Relaxed structures from a DFT study of the Σ35 (513)[11-2] symmetric tilt grain boundary in L12 Al3Sc

They can include metastable forms and reference structures, such as a clean host or a free molecule. Learned potentials proposed many of the starting structures, and made any amorphous part.

One form of the boundary (108 Al and 36 Sc atoms), relaxed in r2SCAN:
144
Lattice="10.0101 0 0 -1.6684 9.8701 0 0 0 25.7122" pbc="T T T"
Al 3.341 0.579 0.322
Al 8.344 0.557 0.305
Al 2.525 5.491 0.313
Sc 7.498 5.499 0.33
Al -0.012 4.232 1.038
Sc -0.821 9.174 1.044
Al 4.152 9.171 1.048
Al 5 4.221 1.064
Sc 2.497 2.962 1.698
Al 7.537 2.962 1.705
Al 1.688 7.895 1.672
Al 6.656 7.905 1.669
Al -0.891 6.637 2.429
Al 0.013 1.692 2.467
Al 4.988 1.702 2.455
Sc 4.143 6.62 2.485
Sc 7.548 0.447 3.033
Al 2.582 0.466 3.137
Al 1.623 5.326 3.051
Al 6.658 5.345 3.058
Al 8.324 9.052 3.831
Al 4.087 4.07 3.887
Sc 9.1 4.119 3.88
Al 3.382 9.078 3.887
Sc 0.89 7.761 4.283
Al 1.647 2.796 4.422
Al 6.607 2.793 4.392
Al 5.953 7.778 4.403
Al 1.558 0.264 5.718
Al 6.835 0.263 5.718
Sc 4.17 1.608 5.718
Al 9.141 1.611 5.718
Sc 5.908 5.211 5.718
Al 0.957 5.289 5.718
Al 3.357 6.68 5.718
Al 8.462 6.668 5.718
Al 1.647 2.796 7.013
Al 6.607 2.793 7.044
Al 5.953 7.778 7.033
Sc 0.89 7.761 7.152
Al 4.087 4.07 7.549
Al 3.382 9.078 7.549
Sc 9.1 4.119 7.555
Al 8.324 9.052 7.604
Al 2.582 0.466 8.299
Sc 7.548 0.447 8.402
Al 1.623 5.326 8.385
Al 6.658 5.345 8.377
Al 0.013 1.692 8.969
Al 4.988 1.702 8.98
Al -0.891 6.637 9.007
Sc 4.143 6.62 8.951
Sc 2.497 2.962 9.738
Al 7.537 2.962 9.731
Al 1.688 7.895 9.764
Al 6.656 7.905 9.767
Al -0.012 4.232 10.397
Al 5 4.221 10.372
Sc -0.821 9.174 10.392
Al 4.152 9.171 10.387
Al 3.341 0.579 11.113
Al 8.344 0.557 11.131
Al 2.525 5.491 11.122
Sc 7.498 5.499 11.105
Al 0.819 1.836 11.776
Sc 5.842 1.83 11.809
Al 0.004 6.759 11.78
Al 4.995 6.77 11.788
Al 3.347 3.1 12.504
Al 8.338 3.111 12.511
Sc 2.5 8.041 12.483
Al 7.523 8.034 12.516
Sc 0.844 4.371 13.186
Al 5.817 4.379 13.169
Al -0.002 9.313 13.161
Al 5 9.291 13.178
Al 4.189 0.699 13.904
Sc 9.163 0.696 13.9
Al 3.342 5.649 13.92
Al 8.353 5.638 13.894
Al 1.685 1.965 14.525
Al 6.654 1.975 14.528
Al 0.805 6.908 14.561
Sc 5.845 6.908 14.554
Al 9.233 3.233 15.285
Sc 4.199 3.25 15.341
Al 3.354 8.168 15.311
Al 8.329 8.178 15.323
Al 1.684 4.525 15.914
Al 6.719 4.545 15.907
Sc 0.794 9.423 15.889
Al 5.759 9.405 15.993
Al 0.018 0.818 16.688
Al 4.96 0.792 16.743
Sc -0.758 5.752 16.736
Al 4.255 5.8 16.743
Sc 7.451 2.11 17.139
Al 1.735 7.077 17.248
Al 2.389 2.092 17.259
Al 6.694 7.074 17.278
Al -0.121 3.202 18.574
Al 4.985 3.19 18.574
Al 7.384 4.581 18.574
Sc 2.433 4.659 18.574
Al -0.8 8.259 18.574
Sc 4.172 8.262 18.574
Al 1.507 9.607 18.574
Al 6.784 9.606 18.574
Al 2.389 2.092 19.889
Al 1.735 7.077 19.9
Al 6.694 7.074 19.869
Sc 7.451 2.11 20.009
Al 4.96 0.792 20.405
Sc -0.758 5.752 20.412
Al 4.255 5.8 20.405
Al 0.018 0.818 20.46
Al 1.684 4.525 21.234
Al 6.719 4.545 21.241
Al 5.759 9.405 21.155
Sc 0.794 9.423 21.258
Sc 4.199 3.25 21.807
Al 3.354 8.168 21.836
Al 8.329 8.178 21.825
Al 9.233 3.233 21.863
Al 1.685 1.965 22.623
Al 6.654 1.975 22.62
Al 0.805 6.908 22.587
Sc 5.845 6.908 22.594
Al 4.189 0.699 23.244
Sc 9.163 0.696 23.248
Al 3.342 5.649 23.228
Al 8.353 5.638 23.253
Sc 0.844 4.371 23.961
Al 5.817 4.379 23.979
Al -0.002 9.313 23.987
Al 5 9.291 23.969
Al 3.347 3.1 24.644
Al 8.338 3.111 24.636
Al 7.523 8.034 24.632
Sc 2.5 8.041 24.665
Sc 5.842 1.83 25.339
Al 0.819 1.836 25.372
Al 0.004 6.759 25.368
Al 4.995 6.77 25.36

One form of the boundary (108 Al and 36 Sc atoms), relaxed in r2SCAN:
144
Lattice="10.0101 0 0 -1.6684 9.8701 0 0 0 25.5473" pbc="T T T"
Al 3.775 0.641 0.295
Sc 8.763 0.635 0.288
Al 2.925 5.575 0.302
Al 7.929 5.561 0.297
Sc 0.413 4.3 1.032
Al 5.401 4.295 1.025
Al -0.422 9.244 1.023
Al 4.582 9.231 1.018
Al 2.933 3.038 1.69
Al 7.911 3.028 1.668
Sc 2.084 7.974 1.697
Al 7.094 7.969 1.682
Al 0.391 1.765 2.417
Sc 5.408 1.753 2.434
Al -0.4 6.692 2.448
Al 4.584 6.693 2.408
Sc 7.107 5.433 3.039
Al 2.893 0.504 3.068
Al 7.931 0.496 3.055
Al 2.132 5.438 3.067
Al -0.422 4.161 3.82
Al 4.608 4.165 3.833
Sc -1.29 9.096 3.781
Al 3.711 9.085 3.773
Sc 2.112 2.924 4.425
Al 7.182 2.9 4.446
Al 1.248 7.851 4.415
Al 6.258 7.829 4.474
Al 4.486 1.603 5.343
Al 9.631 1.578 5.259
Sc 3.716 6.591 5.26
Al 8.704 6.601 5.279
Sc 7.033 0.357 5.704
Al 1.201 5.283 5.694
Al 6.305 5.277 5.691
Al 2.081 0.334 5.775
Sc 8.864 4.041 6.752
Al 3.819 4.097 6.869
Al 6.326 2.806 7.007
Al 0.644 7.595 6.957
Al 1.478 2.66 7.137
Al 5.492 7.741 7.086
Al 2.985 9.032 7.225
Sc 8.03 8.976 7.342
Al 1.247 5.269 8.318
Al 2.035 0.348 8.4
Al 7.139 0.342 8.403
Sc 6.199 5.292 8.39
Sc 4.551 1.656 8.833
Al 9.538 1.666 8.815
Al 3.652 6.538 8.75
Al 8.797 6.513 8.835
Al 7.092 2.894 9.62
Al 6.348 7.835 9.648
Al 2.083 2.916 9.679
Sc 1.278 7.859 9.668
Sc -0.456 4.161 10.312
Al 4.545 4.15 10.321
Al -1.256 9.096 10.273
Al 3.774 9.1 10.26
Al 2.967 0.503 11.026
Al 2.058 5.439 11.025
Al 7.097 5.432 11.039
Sc 7.941 0.498 11.055
Al 0.434 1.757 11.646
Al 5.419 1.758 11.686
Al -0.443 6.7 11.676
Sc 4.573 6.688 11.659
Sc 2.918 3.039 12.397
Al 7.928 3.034 12.412
Al 2.099 7.973 12.404
Al 7.077 7.963 12.425
Al 0.412 4.309 13.071
Al 5.416 4.296 13.076
Sc -0.421 9.235 13.062
Al 4.567 9.23 13.069
Al 3.76 0.639 13.791
Al 8.764 0.626 13.796
Al 2.941 5.576 13.798
Sc 7.928 5.57 13.805
Al 0.431 6.842 14.442
Al 1.248 1.902 14.455
Sc 6.258 1.896 14.471
Al 5.408 6.832 14.464
Al 3.757 3.177 15.182
Al 8.742 3.179 15.221
Sc 2.934 8.117 15.208
Al 7.951 8.105 15.191
Sc 1.235 4.437 15.813
Al 6.209 4.432 15.841
Al 0.411 9.374 15.829
Al 5.449 9.366 15.842
Al 4.631 0.785 16.546
Sc 9.632 0.774 16.555
Al 3.734 5.705 16.607
Al 8.764 5.709 16.594
Al 2.084 2.042 17.247
Al 7.093 2.019 17.188
Sc 6.229 6.946 17.199
Al 1.159 6.97 17.22
Sc 4.625 3.279 18.034
Al -1.289 8.292 18.033
Al -0.362 3.269 18.052
Al 3.856 8.267 18.117
Al 2.037 4.593 18.465
Al 7.141 4.587 18.467
Sc 1.308 9.513 18.478
Al 6.261 9.536 18.549
Sc -0.522 5.829 19.526
Al 4.523 5.773 19.643
Al 7.698 2.275 19.73
Al 2.016 7.064 19.781
Al 2.85 2.129 19.86
Al 6.864 7.21 19.91
Al 5.357 0.838 19.998
Sc 0.312 0.894 20.115
Al 7.095 4.601 21.092
Sc 2.143 4.578 21.163
Al 1.203 9.528 21.176
Al 6.307 9.522 21.173
Al 4.69 3.332 21.524
Al -0.455 3.357 21.608
Al -1.196 8.204 21.589
Sc 3.791 8.214 21.607
Al 1.994 2.035 22.421
Sc 7.064 2.011 22.442
Al 1.25 6.977 22.394
Al 6.259 6.954 22.453
Al 4.568 0.77 23.034
Al 9.598 0.774 23.047
Al 3.797 5.72 23.095
Sc 8.797 5.709 23.086
Al 1.245 4.439 23.812
Al 6.283 4.431 23.799
Sc 0.401 9.372 23.828
Al 5.375 9.367 23.8
Sc 3.768 3.182 24.433
Al 7.907 8.114 24.419
Al 8.785 3.17 24.45
Al 2.923 8.112 24.459
Al 1.265 1.907 25.199
Al 6.243 1.897 25.177
Al 0.414 6.837 25.186
Sc 5.424 6.831 25.17

One form of the boundary (108 Al and 36 Sc atoms), relaxed in r2SCAN:
144
Lattice="10.0101 0 0 -1.6684 9.8701 0 0 0 25.7001" pbc="T T T"
Al 5.859 0.549 0.448
Sc 0.83 0.568 0.467
Al 0.006 5.495 0.477
Al 5.001 5.506 0.462
Sc 2.503 4.232 1.189
Al 7.493 4.238 1.158
Al 1.654 9.156 1.212
Al 6.671 9.157 1.21
Al -0.009 2.963 1.833
Al 5.018 2.958 1.784
Al -0.793 7.906 1.88
Sc 4.178 7.895 1.875
Sc 7.46 1.703 2.547
Al 2.437 1.7 2.584
Al 6.658 6.663 2.62
Al 1.652 6.628 2.684
Al -0.054 0.399 3.167
Al 4.986 0.377 3.181
Sc -0.834 5.354 3.183
Al 4.222 5.356 3.261
Al 6.688 4.121 3.912
Al 1.651 4.101 4.059
Sc 0.799 9.137 4.135
Al 5.758 9.107 4.18
Sc 4.286 2.749 4.431
Al 9.261 2.813 4.524
Al 8.306 7.731 4.547
Al 3.279 7.675 4.572
Sc 5.787 6.445 5.535
Al 9.545 0.334 5.763
Al 6.889 1.872 5.779
Al 1.884 1.872 5.944
Al 3.298 5.069 5.852
Al 8.303 5.069 5.871
Al 4.54 0.334 5.96
Sc 0.782 6.445 6.188
Al 4.256 2.813 7.199
Al 3.301 7.731 7.176
Al 8.284 7.675 7.151
Sc 9.291 2.749 7.292
Al 0.753 9.107 7.543
Sc 5.804 9.137 7.588
Al 6.656 4.101 7.664
Al 1.683 4.121 7.811
Al -0.02 0.377 8.541
Al -0.783 5.356 8.462
Sc 4.171 5.354 8.54
Al 4.951 0.399 8.556
Al 6.657 6.628 9.039
Al 7.442 1.7 9.139
Al 1.653 6.663 9.103
Sc 2.455 1.703 9.176
Sc -0.827 7.895 9.848
Al 4.212 7.906 9.842
Al 0.013 2.958 9.939
Al 4.996 2.963 9.89
Sc 7.508 4.232 10.534
Al 1.666 9.157 10.513
Al 6.659 9.156 10.511
Al 2.488 4.238 10.565
Al 5.011 5.495 11.246
Al 0.854 0.549 11.275
Sc 5.835 0.568 11.256
Al -0.004 5.506 11.261
Al 3.34 1.842 11.948
Al 8.336 1.825 11.934
Sc 2.506 6.777 11.905
Al 7.485 6.776 11.9
Al -0.004 8.028 12.625
Al 5.01 8.045 12.639
Sc 0.83 3.093 12.668
Al 5.862 3.094 12.673
Al 3.341 4.364 13.312
Al 8.335 4.375 13.327
Al 2.483 9.321 13.298
Sc 7.512 9.302 13.317
Al 0.849 5.632 14.008
Sc 5.839 5.638 14.039
Al 1.67 0.713 14.06
Al 6.688 0.715 14.062
Al 3.324 6.912 14.634
Sc 4.164 1.975 14.725
Al 9.135 1.965 14.73
Al 8.35 6.908 14.683
Sc 0.882 8.167 15.397
Al 5.905 8.17 15.434
Al 1.684 3.207 15.47
Al 6.69 3.242 15.534
Sc 9.176 4.516 16.033
Al 3.356 9.494 16.032
Al 8.396 9.471 16.017
Al 4.12 4.515 16.111
Al 1.653 5.749 16.762
Al 6.691 5.769 16.909
Sc 7.543 0.733 16.985
Al 2.583 0.763 17.03
Sc 4.056 7.122 17.281
Al 0.036 2.139 17.397
Al 5.063 2.195 17.422
Al -0.919 7.057 17.374
Sc 2.555 3.425 18.385
Al 1.453 7.998 18.629
Al -1.203 9.537 18.613
Al 0.039 4.801 18.721
Al 5.044 4.801 18.702
Al 6.458 7.998 18.794
Al 3.802 9.537 18.81
Sc 7.56 3.425 19.038
Al 5.041 2.139 20.026
Al 0.057 2.195 20.001
Al 4.086 7.057 20.049
Sc -0.949 7.122 20.142
Sc 2.538 0.733 20.438
Al 7.588 0.763 20.393
Al 1.686 5.769 20.514
Al 6.658 5.749 20.661
Al 9.125 4.515 21.312
Sc 4.171 4.516 21.39
Al 3.391 9.471 21.406
Al 8.361 9.494 21.392
Al 1.685 3.242 21.889
Al 6.689 3.207 21.953
Al 0.9 8.17 21.989
Sc 5.887 8.167 22.026
Al 4.13 1.965 22.693
Sc 9.169 1.975 22.698
Al 3.345 6.908 22.74
Al 8.329 6.912 22.789
Al 1.683 0.715 23.361
Al 6.675 0.713 23.363
Sc 0.834 5.638 23.384
Al 5.854 5.632 23.415
Al 3.33 4.375 24.096
Al 8.346 4.364 24.111
Sc 2.507 9.302 24.106
Al 7.488 9.321 24.125
Al 0.857 3.094 24.75
Sc 5.835 3.093 24.755
Al 0.005 8.045 24.784
Al 5.001 8.028 24.798
Al 3.331 1.825 25.489
Al 8.346 1.842 25.475
Al 2.48 6.776 25.523
Sc 7.511 6.777 25.518

The cleaved cell (108 Al and 36 Sc atoms), relaxed in r2SCAN:
144
Lattice="10.0101 0 0 -1.6684 9.8701 0 0 0 38.7122" pbc="T T F"
Al 1.546 0.323 6.469
Al 6.725 0.353 6.455
Sc 4.133 1.429 7.008
Al 9.201 1.563 7.121
Al 1.632 2.8 7.661
Al 6.635 2.862 7.685
Sc 0.912 7.825 7.704
Al 5.878 7.831 7.848
Al 4.141 4.056 8.3
Al 8.322 9.043 8.34
Al 3.416 9.019 8.412
Sc 9.163 4.099 8.459
Al 6.611 5.366 8.898
Al 1.668 5.335 9.017
Al 2.468 0.446 9.121
Sc 7.544 0.446 9.285
Al -0.868 6.65 9.704
Al 0.032 1.674 9.795
Al 5.003 1.699 9.788
Sc 4.149 6.604 9.8
Al 7.496 2.987 10.504
Al 1.67 7.879 10.482
Al 6.673 7.898 10.533
Sc 2.496 2.948 10.55
Al 5.014 4.219 11.124
Al 0.005 4.249 11.186
Sc -0.828 9.148 11.217
Al 4.143 9.153 11.206
Al 3.329 0.561 11.905
Al 8.359 0.561 11.942
Al 2.502 5.493 11.881
Sc 7.502 5.508 11.851
Al 0.832 1.829 12.594
Sc 5.833 1.833 12.582
Al 0.005 6.755 12.552
Al 4.998 6.757 12.571
Al 3.346 3.101 13.297
Al 8.335 3.121 13.294
Sc 2.493 8.03 13.275
Al 7.528 8.021 13.305
Sc 0.845 4.379 13.964
Al 5.822 4.384 13.952
Al -0.002 9.306 13.96
Al 4.996 9.294 13.973
Al 4.185 0.699 14.693
Sc 9.162 0.696 14.703
Al 3.343 5.646 14.705
Al 8.347 5.641 14.673
Al 1.681 1.97 15.318
Al 6.652 1.979 15.309
Al 0.803 6.907 15.348
Sc 5.842 6.91 15.341
Sc 4.203 3.249 16.143
Al 9.227 3.243 16.065
Al 3.349 8.168 16.097
Al 8.327 8.174 16.114
Al 1.68 4.529 16.699
Al 6.722 4.548 16.686
Sc 0.791 9.422 16.686
Al 5.763 9.409 16.779
Al 0.016 0.827 17.475
Al 4.956 0.794 17.526
Sc -0.763 5.757 17.523
Al 4.257 5.796 17.529
Sc 7.444 2.114 17.928
Al 2.386 2.094 18.049
Al 1.728 7.077 18.037
Al 6.694 7.075 18.067
Sc 4.172 8.268 19.325
Al -0.122 3.204 19.357
Al 4.98 3.203 19.356
Al 7.386 4.594 19.362
Sc 2.432 4.663 19.363
Al -0.802 8.264 19.378
Al 1.507 9.606 19.365
Al 6.784 9.611 19.364
Al 2.389 2.098 20.679
Al 1.735 7.085 20.69
Al 6.694 7.086 20.661
Sc 7.452 2.121 20.793
Al 4.961 0.796 21.19
Sc -0.759 5.76 21.202
Al 4.257 5.812 21.195
Al 0.019 0.828 21.255
Al 5.764 9.416 21.946
Al 1.682 4.534 22.025
Al 6.719 4.557 22.028
Sc 0.795 9.432 22.045
Sc 4.202 3.258 22.583
Al 3.354 8.179 22.628
Al 8.332 8.189 22.615
Al 9.227 3.243 22.66
Al 1.682 1.973 23.41
Al 6.655 1.985 23.407
Al 0.808 6.919 23.378
Sc 5.849 6.923 23.381
Al 4.186 0.707 24.038
Sc 9.164 0.708 24.048
Al 8.351 5.65 24.04
Al 3.343 5.662 24.012
Sc 0.838 4.379 24.753
Al 5.824 4.383 24.758
Al -0.001 9.32 24.773
Al 5.003 9.304 24.762
Al 3.351 3.106 25.431
Al 8.336 3.115 25.435
Al 7.523 8.048 25.437
Sc 2.495 8.049 25.463
Sc 5.842 1.834 26.127
Al 5.005 6.776 26.136
Al 0.82 1.843 26.164
Al 0.007 6.773 26.158
Al 8.35 0.582 26.85
Al 2.521 5.498 26.802
Sc 7.5 5.505 26.822
Al 3.343 0.573 26.85
Al -0.015 4.222 27.534
Sc -0.823 9.189 27.522
Al 5.017 4.214 27.553
Al 4.16 9.185 27.566
Sc 2.506 2.953 28.185
Al 7.503 2.959 28.236
Al 1.679 7.93 28.215
Al 6.693 7.917 28.246
Al -0.858 6.649 28.917
Sc 4.181 6.637 28.854
Al 0.026 1.666 29.036
Al 4.983 1.674 28.982
Al 1.682 5.362 29.51
Sc 7.532 0.447 29.613
Al 6.69 5.398 29.579
Al 2.549 0.453 29.76
Al 4.118 4.059 30.369
Sc 9.127 4.087 30.352
Al 3.348 9.1 30.41
Al 8.373 9.053 30.406
Al 6.499 2.847 30.91
Al 1.68 2.868 30.921
Sc 0.879 7.712 30.93
Al 5.884 7.827 31.094
Al 8.318 6.612 31.635
Al 3.416 6.543 31.69
Al 1.139 5.169 32.15
Sc 5.898 5.217 32.257

The cleaved cell (108 Al and 36 Sc atoms), relaxed in r2SCAN:
144
Lattice="10.0101 0 0 -1.6684 9.8701 0 0 0 38.7122" pbc="T T F"
Al 6.612 2.921 6.622
Sc 0.858 7.712 6.612
Al 5.959 7.838 6.742
Sc 9.173 4.026 7.234
Al 3.33 9.102 7.22
Al 8.389 9.063 7.16
Al 4.244 4.054 7.345
Al 6.623 5.382 7.739
Al 2.548 0.436 7.825
Sc 7.557 0.502 7.921
Al 1.664 5.346 7.934
Al 0.068 1.642 8.543
Al 4.964 1.701 8.47
Al -0.928 6.628 8.505
Sc 4.17 6.64 8.649
Sc 2.494 2.95 9.333
Al 7.49 2.974 9.301
Al 1.69 7.898 9.293
Al 6.677 7.932 9.373
Al -0.002 4.219 9.975
Al 5.025 4.228 9.986
Sc -0.814 9.133 10.019
Al 4.158 9.195 9.97
Al 3.349 0.563 10.677
Al 8.361 0.588 10.691
Al 2.514 5.499 10.701
Sc 7.518 5.503 10.686
Al 0.822 1.825 11.364
Sc 5.842 1.837 11.401
Al 0.021 6.751 11.36
Al 5.01 6.768 11.385
Al 3.355 3.104 12.089
Al 8.345 3.113 12.101
Sc 2.508 8.043 12.069
Al 7.543 8.028 12.112
Sc 0.85 4.374 12.764
Al 5.837 4.383 12.77
Al 0.009 9.305 12.753
Al 5.013 9.302 12.768
Al 4.197 0.702 13.493
Sc 9.172 0.699 13.489
Al 8.364 5.645 13.485
Al 3.35 5.659 13.518
Al 1.693 1.97 14.117
Al 6.663 1.98 14.122
Sc 5.856 6.918 14.14
Al 0.815 6.911 14.151
Al 9.24 3.243 14.867
Sc 4.207 3.254 14.938
Al 3.363 8.177 14.897
Al 8.339 8.18 14.921
Al 1.69 4.531 15.504
Al 6.73 4.551 15.496
Sc 0.803 9.43 15.485
Al 5.772 9.414 15.581
Al 0.027 0.83 16.271
Al 4.972 0.799 16.335
Sc -0.747 5.758 16.336
Al 4.262 5.808 16.323
Sc 7.466 2.121 16.738
Al 2.4 2.1 16.848
Al 1.75 7.079 16.83
Al 6.699 7.078 16.864
Al -0.107 3.208 18.169
Al 4.995 3.202 18.152
Al 7.399 4.596 18.166
Sc 2.448 4.668 18.168
Al -0.79 8.264 18.172
Sc 4.183 8.27 18.156
Al 1.517 9.615 18.163
Al 6.796 9.618 18.166
Al 2.398 2.101 19.478
Al 1.738 7.088 19.485
Al 6.706 7.087 19.458
Sc 7.458 2.123 19.601
Al 4.969 0.799 20
Sc -0.75 5.764 20.009
Al 4.263 5.813 20.006
Al 0.027 0.835 20.059
Al 5.771 9.418 20.749
Al 1.692 4.538 20.828
Al 6.727 4.559 20.833
Sc 0.803 9.435 20.845
Sc 4.212 3.259 21.39
Al 3.361 8.179 21.429
Al 8.34 8.189 21.42
Al 9.235 3.248 21.468
Al 1.687 1.978 22.208
Al 6.662 1.991 22.218
Al 0.816 6.922 22.179
Sc 5.855 6.922 22.184
Al 4.193 0.707 22.839
Sc 9.168 0.709 22.843
Al 3.355 5.66 22.824
Al 8.356 5.65 22.851
Sc 0.852 4.391 23.555
Al 5.833 4.39 23.572
Al 0.009 9.323 23.572
Al 5.001 9.304 23.554
Al 3.353 3.106 24.233
Al 8.346 3.123 24.241
Al 7.529 8.039 24.235
Sc 2.501 8.044 24.266
Al 0.839 1.844 24.945
Sc 5.844 1.834 24.944
Al 5.011 6.773 24.944
Al 0.012 6.775 24.959
Al 3.338 0.568 25.629
Al 8.356 0.56 25.62
Al 2.522 5.508 25.629
Sc 7.515 5.516 25.655
Al 0.008 4.246 26.335
Al 5.024 4.23 26.345
Sc -0.825 9.169 26.319
Al 4.156 9.158 26.346
Sc 2.523 2.964 26.989
Al 7.516 2.967 27.027
Al 1.67 7.899 27.049
Al 6.7 7.892 27.058
Al 0.009 1.691 27.71
Al 5.015 1.693 27.735
Sc 4.195 6.623 27.71
Al -0.823 6.649 27.764
Sc 7.517 0.401 28.328
Al 2.514 0.421 28.409
Al 1.688 5.374 28.414
Al 6.697 5.361 28.425
Sc 9.163 4.093 29.124
Al 4.132 4.103 29.167
Al 3.365 8.999 29.179
Al 8.339 9.04 29.198
Al 1.673 2.815 29.667
Al 6.649 2.771 29.831
Sc 0.883 7.801 29.863
Al 5.887 7.793 29.936
Al 9.109 1.483 30.447
Sc 4.104 1.539 30.542
Al 3.393 6.477 30.545
Al 8.329 6.574 30.492
Al 6.619 0.291 31.093
Sc 5.883 5.168 31.117
Al 1.541 0.39 31.159
Al 0.988 5.227 31.195
Al 0.718 2.766 32.1
